Relaxed structures from a DFT study of interstitial H near the interface of pseudomorphic Al0.25Ga0.75N on GaN(0001)

They can include metastable forms and reference structures, such as a clean host or a free molecule. Learned potentials proposed many of the starting structures, and made any amorphous part.

A periodic cell (Al20Ga140HN160, net moment 1 μB), relaxed in r2SCAN:
321
Lattice="12.7344 0 0 0 11.0283 0 0 0 25.7721" pbc="T T T"
N -0.001 1.84 0.709
N 3.184 1.843 0.664
N 6.368 1.84 0.709
N 9.551 1.837 0.664
N 1.59 4.599 0.71
N 4.778 4.599 0.71
N 7.957 4.595 0.71
N 11.144 4.595 0.71
N 0.006 7.35 0.664
N 6.362 7.35 0.664
N 9.551 7.356 0.709
N 1.598 10.108 0.71
N 4.769 10.108 0.71
N 7.957 10.106 0.709
N 11.144 10.106 0.709
N 3.184 7.354 0.969
Ga 1.594 0.93 1.343
Ga 4.773 0.93 1.343
Ga 7.966 0.921 1.341
Ga 11.136 0.921 1.341
Ga 3.184 3.672 1.349
Ga 9.551 3.669 1.341
Ga 7.96 6.436 1.343
Ga 11.141 6.436 1.343
Ga 0 9.185 1.348
Ga 6.367 9.185 1.348
Ga 6.373 3.671 1.355
Ga 12.729 3.671 1.355
Ga 1.53 6.405 1.406
Ga 4.837 6.405 1.406
Ga 9.551 9.192 1.354
Ga 3.184 9.256 1.418
N 1.593 0.921 3.296
N 4.774 0.921 3.296
N 7.961 0.92 3.294
N 11.14 0.92 3.294
N 0 3.676 3.303
N 3.184 3.676 3.3
N 6.367 3.676 3.303
N 9.551 3.675 3.294
N 1.579 6.428 3.336
N 4.788 6.428 3.336
N 7.957 6.436 3.295
N 11.145 6.436 3.295
N 0.002 9.188 3.299
N 3.184 9.203 3.344
N 6.365 9.188 3.299
N 9.551 9.191 3.302
Ga 3.184 1.837 3.945
Ga 6.37 1.837 3.939
Ga 9.551 1.839 3.94
Ga 12.732 1.837 3.939
Ga 7.961 4.596 3.939
Ga 11.141 4.596 3.939
Ga 9.551 7.352 3.939
Ga 7.96 10.111 3.939
Ga 11.142 10.111 3.939
Ga 1.59 4.585 3.958
Ga 4.777 4.585 3.958
Ga 3.184 7.352 3.958
Ga 6.377 7.356 3.961
Ga 12.724 7.356 3.961
Ga 1.583 10.117 3.958
Ga 4.785 10.117 3.958
N 0 1.838 5.892
N 3.184 1.838 5.895
N 6.368 1.838 5.892
N 9.551 1.839 5.891
N 1.592 4.592 5.904
N 4.775 4.592 5.904
N 7.959 4.596 5.891
N 11.143 4.596 5.891
N 3.184 7.352 5.904
N 6.37 7.355 5.906
N 9.551 7.352 5.891
N 12.732 7.355 5.906
N 1.588 10.112 5.904
N 4.779 10.112 5.904
N 7.959 10.11 5.891
N 11.143 10.11 5.891
Ga 1.59 0.922 6.537
Ga 4.777 0.922 6.537
Ga 7.96 0.919 6.53
Ga 11.142 0.919 6.53
Ga 3.184 3.674 6.541
Ga 6.37 3.675 6.536
Ga 9.551 3.677 6.53
Ga 12.731 3.675 6.536
Ga 1.59 6.433 6.539
Ga 4.777 6.433 6.539
Ga 7.962 6.432 6.536
Ga 11.139 6.432 6.536
Ga 3.184 9.193 6.539
Ga 6.371 9.193 6.54
Ga 9.551 9.191 6.531
Ga 12.731 9.193 6.54
N 1.591 0.92 8.489
N 4.776 0.92 8.489
N 7.959 0.919 8.483
N 11.143 0.919 8.483
N -0.001 3.676 8.49
N 3.184 3.676 8.491
N 6.368 3.676 8.49
N 9.551 3.677 8.483
N 1.591 6.433 8.49
N 4.776 6.433 8.49
N 7.96 6.433 8.487
N 11.142 6.433 8.487
N -0.001 9.191 8.49
N 3.184 9.191 8.492
N 6.368 9.191 8.49
N 9.551 9.191 8.486
Ga -0.001 1.837 9.123
Ga 3.184 1.838 9.124
Ga 6.368 1.837 9.123
Ga 9.551 1.839 9.117
Ga 1.592 4.596 9.125
Ga 4.775 4.596 9.125
Ga 7.961 4.596 9.123
Ga 11.14 4.596 9.123
Ga -0.001 7.353 9.122
Ga 3.184 7.351 9.125
Ga 6.368 7.353 9.122
Ga 9.551 7.352 9.123
Ga 1.59 10.111 9.125
Ga 4.777 10.111 9.125
Ga 7.959 10.111 9.123
Ga 11.143 10.111 9.123
N 0 1.836 11.078
N 3.184 1.839 11.076
N 6.368 1.836 11.078
N 9.551 1.839 11.07
N 1.594 4.597 11.08
N 4.773 4.597 11.08
N 7.962 4.597 11.078
N 11.14 4.597 11.078
N 0 7.353 11.075
N 3.184 7.35 11.08
N 6.367 7.353 11.075
N 9.551 7.35 11.078
N 1.59 10.111 11.08
N 4.778 10.111 11.08
N 7.957 10.111 11.078
N 11.145 10.111 11.078
Ga 1.593 0.92 11.713
Ga 4.774 0.92 11.713
Ga 7.961 0.921 11.711
Ga 11.14 0.921 11.711
Ga 0 3.677 11.702
Ga 3.184 3.676 11.714
Ga 6.367 3.677 11.702
Ga 9.551 3.674 11.711
Ga 1.59 6.435 11.715
Ga 4.777 6.435 11.715
Ga 7.957 6.435 11.713
Ga 11.144 6.435 11.713
Ga 0 9.189 11.714
Ga 3.184 9.191 11.704
Ga 6.367 9.189 11.714
Ga 9.551 9.191 11.7
N 9.551 9.191 13.648
N 1.622 0.937 13.674
N 4.745 0.937 13.674
N 7.991 0.938 13.672
N 11.111 0.938 13.672
N 3.184 3.642 13.676
N 9.551 3.64 13.671
N 0 3.677 13.65
N 6.367 3.677 13.65
N 1.561 6.452 13.677
N 4.806 6.452 13.677
N 7.927 6.452 13.674
N 11.174 6.452 13.674
N 0 9.155 13.676
N 3.183 9.19 13.653
N 6.367 9.155 13.676
Ga -0.001 1.839 14.282
Al 3.184 1.838 14.269
Ga 6.369 1.839 14.282
Al 9.551 1.839 14.271
Ga 1.591 4.596 14.285
Ga 4.777 4.596 14.285
Ga 7.96 4.595 14.282
Ga 11.142 4.595 14.282
Al 0 7.352 14.273
Ga 3.184 7.353 14.288
Al 6.367 7.352 14.273
Ga 9.551 7.354 14.281
Ga 1.593 10.109 14.286
Ga 4.774 10.109 14.286
Ga 7.96 10.111 14.282
Ga 11.141 10.111 14.282
N 3.184 1.838 16.163
N 9.551 1.839 16.166
N 6.369 1.874 16.239
N 12.733 1.874 16.239
N 1.559 4.58 16.247
N 4.808 4.58 16.247
N 7.93 4.577 16.239
N 11.172 4.577 16.239
N 0.001 7.351 16.171
N 6.366 7.351 16.171
N 9.551 7.39 16.239
N 1.625 10.092 16.247
N 4.743 10.091 16.247
N 7.992 10.093 16.239
N 11.11 10.093 16.239
N 3.184 7.389 16.251
Ga 1.597 0.927 16.835
Ga 4.771 0.927 16.835
Ga 7.966 0.923 16.84
Ga 11.135 0.923 16.84
Ga 3.184 3.667 16.832
Al 6.372 3.675 16.832
Ga 9.551 3.668 16.84
Al 12.73 3.675 16.832
Ga 1.586 6.438 16.844
Ga 4.781 6.438 16.844
Ga 7.957 6.435 16.835
Ga 11.145 6.435 16.835
Al 3.184 9.19 16.843
Ga 6.371 9.186 16.833
Al 9.551 9.191 16.835
Ga 12.73 9.186 16.833
N 6.374 3.674 18.724
N 12.727 3.674 18.724
N 3.183 9.188 18.748
N 9.551 9.19 18.729
N 1.623 0.945 18.794
N 4.744 0.944 18.794
N 7.994 0.939 18.799
N 11.108 0.938 18.799
N 3.184 3.633 18.791
N 9.551 3.638 18.8
N 7.93 6.45 18.793
N 11.171 6.45 18.793
N 1.561 6.454 18.819
N 4.807 6.454 18.819
N 6.373 9.156 18.791
N 12.728 9.156 18.791
Al 3.184 1.835 19.396
Ga 6.372 1.844 19.399
Al 9.551 1.839 19.401
Ga 12.729 1.844 19.399
Ga 1.583 4.575 19.379
Ga 4.784 4.575 19.379
Ga 7.956 4.592 19.4
Ga 11.145 4.592 19.4
Ga 3.184 7.359 19.406
Al 6.383 7.359 19.381
Ga 9.551 7.36 19.398
Al 12.719 7.359 19.381
Ga 1.582 10.117 19.381
Ga 4.785 10.117 19.381
Ga 7.969 10.109 19.4
Ga 11.132 10.109 19.4
N 3.184 1.836 21.289
N 9.551 1.839 21.291
N 1.552 4.548 21.34
N 4.815 4.548 21.34
N 6.395 7.364 21.27
N 12.707 7.364 21.27
N 1.605 10.109 21.338
N 4.762 10.109 21.338
N 6.374 1.875 21.359
N 12.727 1.875 21.359
N 7.927 4.579 21.361
N 11.175 4.579 21.361
N 3.184 7.391 21.446
N 9.551 7.394 21.359
N 7.995 10.091 21.36
N 11.107 10.091 21.36
Ga 1.503 6.39 21.88
Ga 4.864 6.39 21.88
Al 3.184 9.275 21.89
Ga 1.59 0.936 21.965
Ga 4.777 0.935 21.965
Ga 7.97 0.922 21.967
Ga 11.131 0.922 21.967
Ga 3.184 3.661 21.961
Al 6.379 3.666 21.966
Ga 9.551 3.667 21.967
Al 12.722 3.666 21.966
Ga 7.968 6.436 21.967
Ga 11.134 6.436 21.967
Ga 6.374 9.191 21.962
Al 9.551 9.192 21.967
Ga 12.727 9.19 21.962
Ga 3.184 7.353 23.825
N 3.184 9.242 23.8
N 1.626 0.941 23.923
N 4.741 0.94 23.923
N 7.994 0.939 23.924
N 11.107 0.939 23.924
N 3.184 3.639 23.919
N 9.551 3.637 23.924
N 0.001 3.678 23.859
N 6.366 3.678 23.859
N 1.528 6.436 23.87
N 4.84 6.437 23.87
N 7.922 6.456 23.924
N 11.179 6.456 23.924
N 0.004 9.149 23.919
N 6.363 9.149 23.919
N 9.551 9.191 23.86
Al 3.184 1.838 24.539
Ga 6.371 1.843 24.531
Al 9.551 1.839 24.54
Ga 12.731 1.843 24.531
Ga 1.589 4.584 24.533
Ga 4.778 4.584 24.533
Ga 7.957 4.594 24.532
Ga 11.145 4.594 24.532
Al 6.372 7.358 24.539
Ga 9.551 7.359 24.532
Al 12.729 7.358 24.539
Ga 1.586 10.113 24.533
Ga 4.781 10.113 24.533
Ga 7.965 10.109 24.531
Ga 11.136 10.109 24.531
H 3.183 7.358 25.732

A periodic cell (Al20Ga140HN160, net moment 1 μB), relaxed in r2SCAN:
321
Lattice="12.7344 0 0 0 11.0283 0 0 0 25.7721" pbc="T T T"
N 3.179 1.838 0.664
N 6.361 1.844 0.711
N 9.549 1.842 0.665
N 12.731 1.839 0.71
N 1.587 4.595 0.711
N 4.77 4.593 0.71
N 7.954 4.594 0.709
N 11.144 4.593 0.71
N 6.348 7.344 0.685
N 9.563 7.345 0.728
N -0.001 7.353 0.665
N 3.177 7.356 0.71
N 1.589 10.109 0.71
N 4.769 10.11 0.709
N 7.956 10.128 0.728
N 11.137 10.109 0.709
Ga 1.593 0.922 1.335
Ga 4.766 0.924 1.335
Ga 7.96 0.939 1.343
Ga 11.134 0.923 1.335
Ga 3.178 3.668 1.335
Ga 6.362 3.679 1.347
Ga 9.549 3.673 1.336
Ga 12.732 3.674 1.347
Ga 1.583 6.437 1.336
Ga 4.761 6.428 1.344
Ga 7.952 6.43 1.346
Ga 11.158 6.43 1.343
Ga 3.179 9.191 1.347
Ga 6.358 9.19 1.346
Ga 12.731 9.185 1.335
Ga 9.551 9.193 1.355
N 1.59 0.92 3.291
N 4.77 0.921 3.292
N 7.957 0.925 3.298
N 11.137 0.921 3.292
N 3.179 3.674 3.292
N 6.363 3.678 3.3
N 9.548 3.676 3.292
N 12.731 3.676 3.299
N 1.586 6.435 3.292
N 4.77 6.433 3.298
N 7.953 6.434 3.298
N 11.144 6.433 3.298
N 3.18 9.191 3.299
N 6.362 9.19 3.298
N 9.547 9.191 3.304
N 12.73 9.189 3.292
Ga 3.179 1.839 3.933
Ga 6.362 1.84 3.932
Ga 9.549 1.841 3.935
Ga 12.731 1.837 3.929
Ga 1.589 4.596 3.93
Ga 4.77 4.595 3.933
Ga 7.956 4.595 3.933
Ga 11.139 4.595 3.932
Ga 3.178 7.353 3.933
Ga 6.362 7.352 3.935
Ga 9.549 7.351 3.931
Ga 12.732 7.354 3.936
Ga 1.587 10.111 3.929
Ga 4.771 10.112 3.932
Ga 7.955 10.113 3.931
Ga 11.141 10.111 3.932
N 3.18 1.839 5.887
N 6.363 1.839 5.887
N 9.548 1.839 5.888
N 12.731 1.838 5.885
N 1.589 4.596 5.885
N 4.771 4.596 5.887
N 7.956 4.595 5.887
N 11.139 4.596 5.887
N 3.179 7.353 5.887
N 6.363 7.353 5.888
N 9.548 7.353 5.886
N 12.731 7.353 5.889
N 1.588 10.11 5.885
N 4.771 10.111 5.887
N 7.955 10.111 5.886
N 11.14 10.111 5.886
Ga 1.588 0.919 6.522
Ga 4.771 0.92 6.524
Ga 7.955 0.92 6.523
Ga 11.14 0.92 6.523
Ga 3.179 3.677 6.523
Ga 6.363 3.677 6.524
Ga 9.547 3.677 6.524
Ga 12.731 3.676 6.523
Ga 1.588 6.434 6.524
Ga 4.771 6.434 6.523
Ga 7.956 6.434 6.523
Ga 11.139 6.434 6.523
Ga 3.179 9.191 6.523
Ga 6.363 9.192 6.523
Ga 9.547 9.191 6.522
Ga 12.731 9.192 6.523
N 1.588 0.92 8.476
N 4.772 0.92 8.477
N 7.955 0.92 8.477
N 11.139 0.92 8.477
N 3.18 3.677 8.477
N 6.363 3.677 8.48
N 9.547 3.677 8.478
N 12.731 3.677 8.479
N 1.588 6.434 8.477
N 4.771 6.434 8.477
N 7.955 6.434 8.477
N 11.139 6.434 8.477
N 3.18 9.191 8.479
N 6.363 9.191 8.477
N 9.547 9.191 8.479
N 12.731 9.191 8.477
Ga 3.18 1.839 9.112
Ga 6.364 1.838 9.115
Ga 9.547 1.839 9.112
Ga 12.731 1.838 9.114
Ga 1.589 4.596 9.115
Ga 4.77 4.597 9.115
Ga 7.957 4.597 9.115
Ga 11.138 4.597 9.114
Ga 3.18 7.352 9.114
Ga 6.364 7.353 9.112
Ga 9.547 7.352 9.114
Ga 12.731 7.353 9.112
Ga 1.587 10.111 9.115
Ga 4.773 10.111 9.114
Ga 7.954 10.111 9.114
Ga 11.14 10.111 9.114
N 3.18 1.839 11.065
N 6.364 1.836 11.07
N 9.547 1.839 11.065
N 12.731 1.836 11.07
N 1.591 4.597 11.07
N 4.769 4.597 11.07
N 7.958 4.597 11.07
N 11.137 4.597 11.07
N 3.18 7.351 11.07
N 6.364 7.353 11.064
N 9.547 7.351 11.069
N 12.731 7.353 11.064
N 1.586 10.112 11.07
N 4.774 10.112 11.07
N 7.953 10.112 11.069
N 11.141 10.112 11.069
Ga 1.59 0.921 11.709
Ga 4.77 0.921 11.708
Ga 7.957 0.921 11.708
Ga 11.138 0.921 11.708
Ga 3.18 3.675 11.708
Ga 6.364 3.677 11.697
Ga 9.547 3.675 11.708
Ga 12.731 3.677 11.697
Ga 1.587 6.435 11.708
Ga 4.773 6.435 11.708
Ga 7.954 6.435 11.708
Ga 11.141 6.435 11.708
Ga 3.18 9.191 11.697
Ga 6.364 9.189 11.708
Ga 9.547 9.191 11.697
Ga 12.731 9.189 11.708
N 6.363 3.677 13.644
N 12.731 3.677 13.644
N 3.18 9.191 13.644
N 9.547 9.191 13.644
N 1.619 0.938 13.667
N 4.74 0.938 13.667
N 7.986 0.938 13.667
N 11.108 0.938 13.667
N 3.18 3.641 13.667
N 9.547 3.641 13.667
N 1.557 6.452 13.667
N 4.803 6.452 13.667
N 7.924 6.452 13.667
N 11.17 6.452 13.667
N 6.363 9.155 13.667
N 12.731 9.155 13.667
Al 3.18 1.839 14.271
Ga 6.364 1.839 14.283
Al 9.547 1.839 14.271
Ga 12.731 1.84 14.284
Ga 1.588 4.596 14.284
Ga 4.772 4.596 14.284
Ga 7.955 4.596 14.284
Ga 11.139 4.596 14.284
Ga 3.18 7.353 14.284
Al 6.364 7.353 14.271
Ga 9.547 7.353 14.284
Al 12.731 7.353 14.271
Ga 1.588 10.11 14.284
Ga 4.771 10.11 14.284
Ga 7.956 10.11 14.283
Ga 11.139 10.11 14.284
N 3.18 1.84 16.165
N 9.548 1.839 16.164
N 6.364 1.875 16.239
N 12.731 1.875 16.24
N 1.557 4.578 16.24
N 4.803 4.578 16.239
N 7.925 4.577 16.239
N 11.17 4.578 16.239
N 3.18 7.389 16.239
N 6.364 7.353 16.164
N 9.548 7.389 16.239
N 12.732 7.353 16.164
N 1.619 10.093 16.239
N 4.74 10.092 16.239
N 7.986 10.093 16.239
N 11.109 10.092 16.239
Ga 1.594 0.924 16.845
Ga 4.766 0.924 16.843
Ga 7.962 0.924 16.843
Ga 11.133 0.924 16.843
Ga 3.18 3.67 16.845
Al 6.363 3.677 16.839
Ga 9.548 3.67 16.843
Al 12.731 3.677 16.841
Ga 1.582 6.438 16.845
Ga 4.777 6.438 16.843
Ga 7.949 6.437 16.843
Ga 11.146 6.438 16.844
Al 3.179 9.191 16.839
Ga 6.363 9.184 16.843
Al 9.547 9.191 16.838
Ga 12.731 9.184 16.843
N 6.362 3.676 18.73
N 12.731 3.678 18.732
N 3.179 9.19 18.73
N 9.548 9.192 18.729
N 1.621 0.94 18.801
N 4.738 0.941 18.799
N 7.989 0.94 18.799
N 11.107 0.94 18.799
N 3.18 3.64 18.802
N 9.549 3.638 18.799
N 1.556 6.453 18.802
N 4.804 6.453 18.799
N 7.923 6.452 18.799
N 11.173 6.453 18.8
N 6.363 9.154 18.799
N 12.732 9.152 18.799
Al 3.18 1.84 19.405
Ga 6.364 1.845 19.406
Al 9.548 1.839 19.404
Ga 12.731 1.846 19.406
Ga 1.583 4.593 19.407
Ga 4.778 4.593 19.407
Ga 7.95 4.59 19.401
Ga 11.145 4.593 19.406
Ga 3.181 7.36 19.407
Al 6.363 7.353 19.401
Ga 9.548 7.359 19.402
Al 12.731 7.353 19.405
Ga 1.594 10.107 19.406
Ga 4.764 10.108 19.401
Ga 7.961 10.108 19.401
Ga 11.135 10.108 19.402
N 3.179 1.841 21.294
N 9.548 1.837 21.294
N 6.364 7.353 21.288
N 12.731 7.353 21.295
N 6.364 1.875 21.363
N 12.731 1.879 21.364
N 1.556 4.578 21.365
N 4.806 4.578 21.365
N 7.923 4.57 21.357
N 11.172 4.577 21.364
N 3.182 7.391 21.365
N 9.548 7.391 21.358
N 1.621 10.092 21.363
N 4.733 10.094 21.356
N 7.989 10.092 21.358
N 11.11 10.093 21.357
Ga 1.595 0.925 21.968
Ga 4.764 0.924 21.967
Ga 7.962 0.922 21.969
Ga 11.133 0.924 21.968
Ga 3.18 3.671 21.969
Al 6.363 3.675 21.968
Ga 9.547 3.668 21.968
Al 12.731 3.678 21.97
Ga 1.582 6.439 21.97
Ga 4.782 6.44 21.972
Ga 7.95 6.432 21.953
Ga 11.145 6.439 21.969
Al 3.179 9.192 21.968
Ga 6.359 9.187 21.953
Al 9.551 9.193 21.957
Ga 12.731 9.184 21.968
N 9.566 9.202 23.843
N 1.623 0.942 23.925
N 4.733 0.944 23.924
N 7.99 0.937 23.927
N 11.107 0.942 23.925
N 3.18 3.64 23.926
N 9.55 3.631 23.925
N 6.362 3.672 23.862
N 12.731 3.679 23.863
N 7.921 6.424 23.9
N 1.555 6.456 23.926
N 4.815 6.459 23.929
N 11.172 6.455 23.927
N -0.001 9.151 23.925
N 3.175 9.192 23.861
N 6.338 9.166 23.9
Al 3.179 1.843 24.537
Ga 6.363 1.84 24.529
Al 9.548 1.835 24.538
Ga 12.732 1.846 24.528
Ga 1.585 4.596 24.529
Ga 4.778 4.597 24.528
Ga 7.952 4.582 24.526
Ga 11.142 4.595 24.528
Ga 3.184 7.358 24.528
Al 6.382 7.363 24.537
Ga 9.539 7.361 24.525
Al 12.731 7.354 24.537
Ga 1.591 10.109 24.528
Ga 4.758 10.114 24.526
Ga 7.958 10.098 24.525
Ga 11.141 10.111 24.526
H 7.925 8.255 25.366

A periodic cell (Al20Ga140HN160, charge +1), relaxed in r2SCAN:
321
Lattice="12.7344 0 0 0 11.0283 0 0 0 25.7721" pbc="T T T"
H 7.35 7.925 0.348
N 6.483 7.42 0.597
N 6.363 1.838 0.703
N 9.554 1.826 0.656
N 12.731 1.843 0.703
N 3.177 1.855 0.655
N 1.595 4.604 0.701
N 4.798 4.613 0.696
N 7.966 4.558 0.699
N 11.146 4.595 0.704
N 9.538 7.345 0.709
N 0.006 7.358 0.656
N 3.206 7.369 0.695
N 1.585 10.114 0.702
N 4.742 10.135 0.699
N 7.941 10.099 0.709
N 11.131 10.103 0.705
Ga 1.591 0.93 1.331
Ga 7.968 0.93 1.332
Ga 11.141 0.917 1.332
Ga 4.753 0.951 1.335
Ga 9.572 3.645 1.334
Ga 0.004 3.678 1.342
Ga 3.178 3.678 1.33
Ga 6.372 3.663 1.35
Ga 1.583 6.441 1.329
Ga 11.162 6.436 1.331
Ga 3.165 9.207 1.349
Ga 12.729 9.19 1.333
Ga 8.046 6.321 1.408
Ga 4.712 6.401 1.36
Ga 9.551 9.192 1.357
Ga 6.308 9.323 1.408
N 1.596 0.927 3.285
N 4.771 0.927 3.288
N 7.961 0.922 3.286
N 11.142 0.921 3.286
N 0.005 3.681 3.292
N 3.191 3.686 3.282
N 6.371 3.678 3.296
N 9.555 3.674 3.287
N 1.599 6.442 3.281
N 4.795 6.448 3.274
N 7.964 6.425 3.315
N 11.148 6.438 3.284
N -0.001 9.192 3.286
N 3.183 9.198 3.295
N 6.359 9.202 3.316
N 9.548 9.191 3.301
Ga 0.001 1.842 3.929
Ga 3.181 1.848 3.935
Ga 6.367 1.837 3.935
Ga 9.556 1.837 3.937
Ga 1.595 4.602 3.929
Ga 4.782 4.593 3.935
Ga 11.147 4.598 3.931
Ga 0.005 7.357 3.933
Ga 3.182 7.364 3.935
Ga 6.378 7.36 3.945
Ga 9.567 7.357 3.946
Ga 1.585 10.118 3.932
Ga 7.968 10.121 3.947
Ga 11.146 10.114 3.934
Ga 7.966 4.577 3.955
Ga 4.758 10.127 3.955
N 0.001 1.841 5.88
N 3.184 1.845 5.883
N 6.367 1.841 5.884
N 9.552 1.84 5.885
N 1.594 4.6 5.878
N 4.778 4.603 5.88
N 7.962 4.595 5.894
N 11.144 4.599 5.881
N 0.003 7.355 5.881
N 3.189 7.356 5.879
N 6.37 7.357 5.884
N 9.554 7.355 5.889
N 1.592 10.114 5.881
N 4.773 10.116 5.894
N 7.96 10.114 5.889
N 11.143 10.112 5.883
Ga 1.591 0.924 6.525
Ga 4.774 0.927 6.532
Ga 7.96 0.925 6.531
Ga 11.145 0.922 6.526
Ga 0.002 3.679 6.523
Ga 3.184 3.682 6.525
Ga 6.367 3.678 6.532
Ga 9.557 3.677 6.531
Ga 1.594 6.436 6.524
Ga 4.777 6.438 6.53
Ga 7.963 6.435 6.531
Ga 11.147 6.435 6.528
Ga 0.001 9.194 6.525
Ga 3.18 9.194 6.531
Ga 6.367 9.196 6.532
Ga 9.554 9.194 6.532
N 1.592 0.922 8.474
N 4.775 0.923 8.478
N 7.958 0.923 8.478
N 11.143 0.922 8.475
N 0.001 3.68 8.475
N 3.184 3.681 8.473
N 6.366 3.679 8.48
N 9.552 3.679 8.478
N 1.593 6.437 8.473
N 4.776 6.437 8.476
N 7.959 6.436 8.477
N 11.143 6.436 8.476
N 0 9.193 8.475
N 3.183 9.193 8.479
N 6.367 9.193 8.478
N 9.551 9.193 8.48
Ga 0 1.84 9.116
Ga 3.183 1.842 9.116
Ga 6.367 1.84 9.121
Ga 9.552 1.84 9.117
Ga 1.593 4.599 9.116
Ga 4.774 4.599 9.119
Ga 7.961 4.598 9.119
Ga 11.143 4.598 9.118
Ga 0.001 7.356 9.115
Ga 3.183 7.354 9.119
Ga 6.368 7.355 9.118
Ga 9.552 7.354 9.119
Ga 1.59 10.114 9.118
Ga 4.775 10.113 9.119
Ga 7.958 10.113 9.12
Ga 11.145 10.113 9.118
N -0.001 1.838 11.068
N 3.183 1.841 11.064
N 6.366 1.838 11.071
N 9.55 1.84 11.065
N 1.593 4.599 11.068
N 4.772 4.599 11.07
N 7.96 4.599 11.07
N 11.14 4.599 11.07
N 0 7.355 11.064
N 3.183 7.352 11.07
N 6.367 7.355 11.066
N 9.55 7.352 11.07
N 1.589 10.113 11.069
N 4.777 10.113 11.07
N 7.956 10.113 11.071
N 11.144 10.113 11.07
Ga 1.592 0.923 11.71
Ga 4.772 0.923 11.71
Ga 7.96 0.922 11.711
Ga 11.14 0.922 11.71
Ga -0.001 3.678 11.698
Ga 3.182 3.677 11.71
Ga 6.366 3.679 11.7
Ga 9.55 3.677 11.71
Ga 1.589 6.436 11.71
Ga 4.776 6.437 11.711
Ga 7.957 6.436 11.711
Ga 11.144 6.436 11.71
Ga -0.001 9.191 11.71
Ga 3.182 9.193 11.699
Ga 6.366 9.191 11.711
Ga 9.55 9.193 11.7
N 6.365 3.678 13.645
N 12.732 3.678 13.644
N 3.181 9.192 13.645
N 9.549 9.192 13.645
N 1.621 0.939 13.667
N 4.742 0.939 13.668
N 7.988 0.939 13.668
N 11.11 0.939 13.668
N 3.181 3.642 13.668
N 9.549 3.642 13.668
N 1.559 6.453 13.668
N 4.804 6.453 13.669
N 7.926 6.453 13.669
N 11.171 6.453 13.668
N 6.365 9.156 13.669
N 12.732 9.156 13.667
Al 3.181 1.84 14.27
Ga 6.365 1.84 14.283
Al 9.549 1.84 14.271
Ga 12.732 1.84 14.283
Ga 1.589 4.597 14.283
Ga 4.773 4.597 14.284
Ga 7.957 4.597 14.284
Ga 11.141 4.597 14.283
Ga 3.181 7.354 14.284
Al 6.365 7.354 14.272
Ga 9.549 7.354 14.284
Al 12.732 7.354 14.271
Ga 1.589 10.111 14.283
Ga 4.773 10.111 14.284
Ga 7.957 10.111 14.284
Ga 11.14 10.111 14.283
N 3.18 1.839 16.164
N 9.548 1.839 16.165
N 6.364 1.875 16.239
N 12.731 1.875 16.24
N 1.557 4.578 16.239
N 4.803 4.579 16.241
N 7.925 4.578 16.241
N 11.171 4.579 16.24
N 3.18 7.389 16.241
N 6.364 7.353 16.166
N 9.548 7.389 16.241
N 12.731 7.354 16.165
N 1.619 10.093 16.239
N 4.741 10.092 16.241
N 7.987 10.092 16.241
N 11.108 10.092 16.24
Ga 1.594 0.924 16.84
Ga 4.766 0.924 16.839
Ga 7.962 0.924 16.84
Ga 11.134 0.923 16.841
Ga 3.179 3.67 16.839
Al 6.364 3.677 16.836
Ga 9.549 3.67 16.84
Al 12.731 3.677 16.837
Ga 1.582 6.437 16.84
Ga 4.778 6.438 16.841
Ga 7.95 6.438 16.841
Ga 11.146 6.438 16.84
Al 3.179 9.192 16.836
Ga 6.364 9.185 16.841
Al 9.548 9.191 16.837
Ga 12.731 9.185 16.84
N 6.363 3.676 18.729
N 12.73 3.676 18.73
N 3.178 9.192 18.729
N 9.547 9.191 18.73
N 1.62 0.939 18.799
N 4.738 0.94 18.799
N 7.988 0.939 18.8
N 11.106 0.938 18.8
N 3.178 3.638 18.799
N 9.548 3.638 18.799
N 1.553 6.452 18.799
N 4.803 6.453 18.802
N 7.922 6.452 18.802
N 11.172 6.452 18.8
N 6.363 9.153 18.802
N 12.729 9.153 18.8
Al 3.178 1.838 19.398
Ga 6.363 1.844 19.397
Al 9.548 1.838 19.398
Ga 12.73 1.845 19.399
Ga 1.581 4.592 19.398
Ga 4.776 4.589 19.393
Ga 7.95 4.59 19.395
Ga 11.145 4.592 19.399
Ga 3.176 7.361 19.393
Al 6.363 7.353 19.398
Ga 9.549 7.36 19.396
Al 12.729 7.353 19.398
Ga 1.591 10.108 19.398
Ga 4.763 10.108 19.394
Ga 7.962 10.108 19.396
Ga 11.133 10.107 19.4
N 3.178 1.838 21.29
N 9.547 1.837 21.292
N 6.361 7.351 21.296
N 12.729 7.353 21.291
N 6.363 1.875 21.36
N 12.729 1.876 21.361
N 1.554 4.577 21.361
N 4.803 4.571 21.357
N 7.923 4.571 21.358
N 11.172 4.576 21.361
N 3.174 7.393 21.357
N 9.548 7.391 21.36
N 1.617 10.092 21.36
N 4.734 10.093 21.357
N 7.989 10.092 21.36
N 11.103 10.089 21.363
Ga 4.764 6.43 21.932
Ga 7.956 6.43 21.941
Ga 6.36 9.193 21.941
Ga 1.592 0.923 21.959
Ga 4.763 0.925 21.956
Ga 7.962 0.924 21.956
Ga 11.133 0.922 21.959
Ga 3.176 3.667 21.955
Al 6.364 3.674 21.956
Ga 9.55 3.667 21.957
Al 12.73 3.676 21.961
Ga 1.577 6.437 21.956
Ga 11.146 6.436 21.957
Al 3.175 9.193 21.956
Al 9.546 9.19 21.961
Ga 12.728 9.184 21.959
N 1.622 0.94 23.92
N 4.735 0.941 23.919
N 7.988 0.939 23.921
N 11.104 0.936 23.921
N 3.179 3.637 23.919
N 9.549 3.634 23.92
N 6.364 3.675 23.856
N 12.731 3.676 23.858
N 4.783 6.441 23.904
N 7.917 6.447 23.909
N 1.55 6.455 23.92
N 11.172 6.452 23.922
N 3.176 9.193 23.855
N 6.355 9.151 23.909
N 9.54 9.187 23.863
N 12.727 9.151 23.921
Al 6.334 7.335 24.405
Al 3.176 1.84 24.525
Ga 6.362 1.84 24.517
Al 9.55 1.835 24.526
Ga 12.73 1.842 24.519
Ga 1.583 4.594 24.516
Ga 4.774 4.584 24.504
Ga 7.955 4.585 24.51
Ga 11.145 4.59 24.519
Ga 9.55 7.349 24.511
Ga 3.169 7.362 24.504
Al 12.729 7.355 24.526
Ga 1.585 10.111 24.517
Ga 4.76 10.113 24.509
Ga 7.954 10.113 24.511
Ga 11.133 10.107 24.52
